Relaxed surfaces of In2Ti2O7 (Fd-3m)

Miller indices refer to the conventional cell with roughly a = 9.9 Å. A slab's termination, or an adsorbate's site, needn't be the most stable one. Unless it was free, the lattice is the bulk crystal's, which may come from another functional.

A (100) slab (12 In, 42 O and 12 Ti atoms), relaxed in r2SCAN with the first 26 atoms held:
66
Lattice="7.0312 0 0 0 7.0312 0 0 0 29.6155" pbc="T T F"
Ti 0 0 12.322
Ti 3.516 0 12.322
In 0 3.516 12.322
In 3.516 3.516 12.322
O 5.273 0 13.15
O 0.294 1.464 13.565
O 3.222 1.464 13.565
O 5.273 3.516 13.565
O 0.294 5.567 13.565
O 3.222 5.567 13.565
O 1.758 3.516 13.98
Ti 1.758 1.758 14.808
In 5.273 1.758 14.808
Ti 1.758 5.273 14.808
In 5.273 5.273 14.808
O 1.758 0 15.635
O 5.273 0 16.051
O 0.294 2.051 16.051
O 3.222 2.051 16.051
O 0.294 4.98 16.051
O 3.222 4.98 16.051
O 5.273 3.516 16.466
In 0 0 17.294
In 3.516 0 17.294
Ti 0 3.516 17.294
Ti 3.516 3.516 17.294
O 6.275 1.901 6.801
O 6.275 5.13 6.801
In 6.658 0 7.334
Ti 6.549 3.516 7.558
O 0.997 3.516 8.52
O 1.112 0 8.71
O 3.3 1.851 8.801
O 3.3 5.181 8.801
O 5.335 0 9.029
O 5.444 3.516 9.11
Ti 4.811 1.724 9.598
Ti 4.811 5.307 9.598
In 1.481 1.766 9.801
In 1.481 5.266 9.801
O 6.707 1.666 11.002
O 6.707 5.366 11.002
O 1.811 3.516 11.148
O 4.061 1.642 11.264
O 4.061 5.389 11.264
O 1.799 0 11.513
O 1.799 3.516 18.102
O 4.061 1.874 18.352
O 4.061 5.158 18.352
O 1.811 0 18.467
O 6.707 1.85 18.614
O 6.707 5.181 18.614
In 1.481 1.75 19.815
In 1.481 5.281 19.815
Ti 4.811 1.791 20.018
Ti 4.811 5.24 20.018
O 5.444 0 20.505
O 5.335 3.516 20.587
O 3.3 1.665 20.815
O 3.3 5.366 20.815
O 1.112 3.516 20.905
O 0.997 0 21.096
Ti 6.549 0 22.057
In 6.658 3.516 22.281
O 6.275 1.614 22.815
O 6.275 5.417 22.815

A (100) slab (12 In, 42 O and 12 Ti atoms), relaxed in r2SCAN with the first 28 atoms held:
66
Lattice="7.0312 0 0 0 7.0312 0 0 0 29.2002" pbc="T T F"
O 5.273 3.516 11.907
O 3.809 1.464 12.322
O 6.738 1.464 12.322
O 1.758 3.516 12.322
O 3.809 5.567 12.322
O 6.738 5.567 12.322
O 1.758 0 12.737
Ti 0 0 13.565
Ti 3.516 0 13.565
In 0 3.516 13.565
In 3.516 3.516 13.565
O 5.273 0 14.392
O 0.294 1.464 14.808
O 3.222 1.464 14.808
O 5.273 3.516 14.808
O 0.294 5.567 14.808
O 3.222 5.567 14.808
O 1.758 3.516 15.223
Ti 1.758 1.758 16.051
In 5.273 1.758 16.051
Ti 1.758 5.273 16.051
In 5.273 5.273 16.051
O 1.758 0 16.878
O 5.273 0 17.294
O 0.294 2.051 17.294
O 3.222 2.051 17.294
O 0.294 4.98 17.294
O 3.222 4.98 17.294
O 5.273 0 7.561
O 1.056 2.043 7.555
O 2.459 2.043 7.555
O 1.056 4.988 7.555
O 2.459 4.988 7.555
O 5.273 3.516 7.954
Ti 0.019 3.516 8.515
Ti 3.497 3.516 8.515
In 3.619 0 8.663
In 6.928 0 8.663
O 3.841 2.029 9.742
O 6.705 2.029 9.742
O 1.758 3.516 9.677
O 3.841 5.002 9.742
O 6.705 5.002 9.742
O 1.758 0 9.781
O 5.273 0 10.525
In 1.758 1.791 11.004
Ti 5.273 1.789 11.036
In 1.758 5.24 11.004
Ti 5.273 5.242 11.036
O 5.273 3.516 17.848
In 0.112 0 18.408
In 3.403 0 18.408
Ti 0.04 3.516 18.467
Ti 3.476 3.516 18.467
O 1.758 3.516 19.322
O 1.758 0 19.682
O 3.902 1.863 19.805
O 6.645 1.863 19.805
O 3.902 5.169 19.805
O 6.645 5.169 19.805
Ti 5.273 1.796 20.969
Ti 5.273 5.235 20.969
In 1.758 1.788 21.149
In 1.758 5.243 21.149
O 5.273 0 21.557
O 5.273 3.516 21.724

A (211) slab (24 In, 84 O and 24 Ti atoms), relaxed in r2SCAN with the first 52 atoms held:
132
Lattice="7.0312 0 0 0 17.2229 0 0 0 27.7238" pbc="T T F"
O 3.809 10.525 11.916
O 6.738 10.525 11.916
O 3.809 14.83 11.916
O 6.738 14.83 11.916
In 0 0 12.085
In 3.516 0 12.085
Ti 0 8.611 12.085
Ti 3.516 8.611 12.085
O 0.294 2.393 12.255
O 3.222 2.393 12.255
O 0.294 6.698 12.255
O 3.222 6.698 12.255
O 5.273 8.134 12.761
O 5.273 12.439 12.761
Ti 1.758 5.741 13.1
In 5.273 5.741 13.1
O 1.758 12.2 13.1
In 1.758 14.352 13.1
Ti 5.273 14.352 13.1
O 1.758 16.505 13.1
O 5.273 3.348 13.439
O 5.273 16.266 13.439
O 0.294 4.784 13.946
O 3.222 4.784 13.946
O 0.294 9.089 13.946
O 3.222 9.089 13.946
Ti 0 2.87 14.115
Ti 3.516 2.87 14.115
In 0 11.482 14.115
In 3.516 11.482 14.115
O 3.809 0.957 14.285
O 6.738 0.957 14.285
O 3.809 13.875 14.285
O 6.738 13.875 14.285
O 1.758 2.393 14.791
O 1.758 6.698 14.791
In 1.758 0 15.13
Ti 5.273 0 15.13
O 5.273 6.459 15.13
Ti 1.758 8.611 15.13
In 5.273 8.611 15.13
O 5.273 10.764 15.13
O 1.758 10.525 15.469
O 1.758 14.83 15.469
O 3.809 3.348 15.975
O 6.738 3.348 15.975
O 3.809 16.266 15.975
O 6.738 16.266 15.975
In 0 5.741 16.145
In 3.516 5.741 16.145
Ti 0 14.352 16.145
Ti 3.516 14.352 16.145
O 1.557 2.75 7.329
O 3.836 8.579 7.725
O 5.205 2.165 7.762
O 6.979 9.043 7.758
O 3.164 0.425 7.957
Ti 3.361 2.863 8.006
Ti 0.009 2.312 8.124
O 3.643 4.54 8.171
O 0.182 0.477 8.416
In 6.96 10.92 8.511
Ti 5.29 8.414 8.733
O 5.542 6.541 8.78
In 2.025 8.59 8.796
In 5.073 0.05 8.915
Ti 1.896 16.994 9.046
O 1.55 15.126 9.096
O 1.791 6.57 9.215
O 1.835 10.645 9.249
O 5.818 15.316 9.248
O 5.227 10.361 9.532
O 6.729 12.579 9.726
O 3.175 2.575 9.795
O 0.064 3.066 9.762
In 3.708 5.951 9.77
O 4.157 12.847 10.135
Ti 0.04 14.341 10.051
O 3.477 16.339 10.07
In 0.035 6.081 10.159
O 3.897 8.163 10.245
Ti 3.231 14.373 10.24
O 6.706 8.282 10.309
O 1.533 0.604 10.728
O 5.327 0.777 11.028
Ti 5.156 11.462 10.999
O 1.75 13.546 10.993
Ti 1.762 2.825 11.08
O 5.26 5 11.083
In 1.734 11.26 11.196
In 5.329 2.889 11.264
O 1.732 4.601 11.388
O 1.784 9.063 11.702
O 0.305 12.364 16.243
O 0.088 8.301 16.307
O 3.225 12.285 16.525
O 5.269 13.839 16.519
O 5.284 1.098 16.656
O 3.357 8.016 16.664
O 1.7 0.719 17.023
In 1.711 2.832 17.068
In 5.353 11.797 17.147
Ti 1.616 11.554 17.195
O 1.801 5.042 17.277
Ti 5.153 2.751 17.424
O 4.871 4.933 17.788
O 6.888 10.378 17.859
O 0.427 14.598 17.887
O 6.769 6.588 17.978
O 3.252 14.763 17.995
Ti 6.907 8.621 18.145
In 3.393 17.143 18.123
In 6.977 0.157 18.157
O 3.599 2.21 18.322
O 6.82 2.36 18.345
Ti 3.335 8.446 18.493
O 3.256 10.235 18.554
O 1.515 12.396 18.79
O 5.2 8.185 18.919
O 1.471 8.219 18.999
O 5.226 16.606 18.969
Ti 5.292 6.094 19.124
O 5.183 12.459 19.091
In 1.393 5.963 19.241
O 1.64 16.589 19.314
In 5.142 14.571 19.413
O 3.381 6.587 19.457
Ti 1.483 14.712 19.464
In 3.293 12.129 19.725
O 6.615 5.597 20.249
O 7.028 14.556 20.404
O 3.14 14.028 20.486

A (331) slab (20 In, 70 O and 20 Ti atoms), relaxed in r2SCAN with the first 43 atoms held:
110
Lattice="7.0312 0 0 3.5156 15.3242 0 0 0 26.4872" pbc="T T F"
Ti 3.516 4.839 11.152
Ti 7.031 4.839 11.152
Ti 5.273 12.501 11.152
In 8.789 12.501 11.152
O 1.758 4.034 11.342
O 3.809 11.359 11.723
O 6.738 11.359 11.723
O 5.273 1.614 11.912
O 1.758 1.21 12.008
In 0 0 12.293
In 3.516 0 12.293
O 3.222 6.385 12.292
O 7.325 6.385 12.292
Ti 1.758 7.662 12.293
In 5.273 7.662 12.293
O 3.222 8.939 12.294
O 7.325 8.939 12.294
O 8.789 14.114 12.578
O 5.273 13.71 12.673
O 3.809 3.965 12.863
O 6.738 3.965 12.863
O 8.789 11.291 13.244
In 1.758 2.823 13.433
Ti 5.273 2.823 13.433
Ti 3.516 10.485 13.433
Ti 7.031 10.485 13.433
O 5.273 9.679 13.623
O 3.809 1.68 14.004
O 6.738 1.68 14.004
O 1.758 7.26 14.194
O 5.273 6.856 14.289
In 3.516 5.646 14.574
In 7.031 5.646 14.574
O 3.809 12.031 14.573
O 6.738 12.031 14.573
Ti 5.273 13.308 14.574
In 8.789 13.308 14.574
O 3.809 14.585 14.575
O 6.738 14.585 14.575
O 1.758 4.436 14.859
O 5.273 4.032 14.955
O 3.222 9.611 15.144
O 7.325 9.611 15.144
O 1.758 5.873 7.326
O 5.273 5.5 7.591
O 5.273 2.785 7.836
In 3.435 4.508 7.959
In 7.112 4.508 7.959
O 1.758 3.215 8.06
O 5.273 14.341 8.241
O 8.789 14.252 8.343
O 3.39 8.273 8.404
O 7.157 8.273 8.404
Ti 1.758 7.19 8.684
In 5.273 7.226 8.746
Ti 3.536 14.558 8.884
Ti 7.011 14.558 8.884
O 3.528 0.906 9.456
O 7.019 0.906 9.456
Ti 5.273 2.216 9.48
O 3.13 5.883 9.578
O 7.417 5.883 9.578
O 5.273 11.424 9.673
O 8.789 10.939 9.82
In 1.758 2.304 9.945
O 3.859 3.323 9.991
O 6.687 3.323 9.991
In 3.464 9.705 10.082
In 7.082 9.705 10.082
O 8.789 8.107 10.432
O 5.273 8.564 10.433
O 3.585 13.785 10.564
O 6.962 13.785 10.564
O 5.273 5.482 11.066
O 1.758 1.651 15.495
Ti 8.789 8.491 15.536
In 5.273 8.513 15.634
Ti 3.469 0.809 15.765
Ti 7.078 0.809 15.765
O 5.273 -0.001 16.108
O 3.332 7.073 16.131
O 7.215 7.073 16.131
O 8.789 12.317 16.506
O 5.273 12.899 16.551
O 3.748 2.557 16.806
O 6.799 2.557 16.806
Ti 5.273 3.653 16.83
In 1.758 3.518 16.864
O 5.273 10.197 16.937
In 3.566 11.407 17.134
In 6.981 11.407 17.134
O 0.521 0.028 17.364
O 2.995 0.028 17.364
O 8.789 8.827 17.351
O 4.109 4.839 17.751
O 6.437 4.839 17.751
O 1.758 5.493 17.766
O 5.273 7.48 17.784
Ti 3.442 6.476 17.9
Ti 7.105 6.476 17.9
In 8.789 14.074 17.857
Ti 5.273 14.046 17.952
O 3.561 13.177 18.524
O 6.986 13.177 18.524
In 5.273 9.216 18.907
O 3.382 10.178 18.974
O 7.165 10.178 18.974
Ti 8.789 8.92 19.087
O 3.08 7.564 19.372
O 7.467 7.564 19.372

A (110) slab (12 In, 42 O and 12 Ti atoms), relaxed in r2SCAN with the first 22 atoms held:
66
Lattice="7.0312 0 0 0 9.9436 0 0 0 23.7826" pbc="T T F"
Ti 0 0 10.866
Ti 3.516 0 10.866
O 1.758 0.828 10.866
O 5.273 3.314 10.866
O 1.758 3.729 10.866
In 0 4.972 10.866
In 3.516 4.972 10.866
O 5.273 6.215 10.866
O 1.758 6.63 10.866
O 5.273 9.116 10.866
O 3.809 1.243 12.33
O 6.738 1.243 12.33
O 0.294 8.701 12.33
O 3.222 8.701 12.33
In 1.758 2.486 12.623
Ti 5.273 2.486 12.623
Ti 1.758 7.458 12.623
In 5.273 7.458 12.623
O 3.809 3.729 12.917
O 6.738 3.729 12.917
O 0.294 6.215 12.917
O 3.222 6.215 12.917
O 1.758 4.936 6.709
O 5.273 5.008 6.709
O 5.273 1.543 7.259
O 1.758 8.401 7.259
Ti 0 4.972 7.373
Ti 3.516 4.972 7.373
O 1.758 1.177 7.481
O 5.273 8.767 7.481
In 0 0 7.575
In 3.516 0 7.575
O 3.56 3.642 8.585
O 6.986 3.642 8.585
O 0.045 6.302 8.585
O 3.471 6.302 8.585
Ti 5.273 2.396 8.899
Ti 1.758 7.547 8.899
In 1.758 2.329 9.231
In 5.273 7.615 9.231
O 3.871 1.265 9.414
O 6.675 1.265 9.414
O 0.356 8.678 9.414
O 3.16 8.678 9.414
O 1.758 1.132 14.241
O 5.273 8.812 14.241
O 5.273 1.578 14.414
O 1.758 8.365 14.414
O 1.758 3.975 14.476
O 5.273 5.968 14.476
In 0 0 14.64
In 3.516 0 14.64
Ti 0 4.972 14.565
Ti 3.516 4.972 14.565
O 4.06 3.779 15.815
O 6.487 3.779 15.815
O 0.545 6.165 15.815
O 2.971 6.165 15.815
In 1.758 2.465 15.972
In 5.273 7.479 15.972
Ti 5.273 2.339 16.061
Ti 1.758 7.605 16.061
O 3.553 1.425 16.409
O 6.994 1.425 16.409
O 0.037 8.519 16.409
O 3.478 8.519 16.409
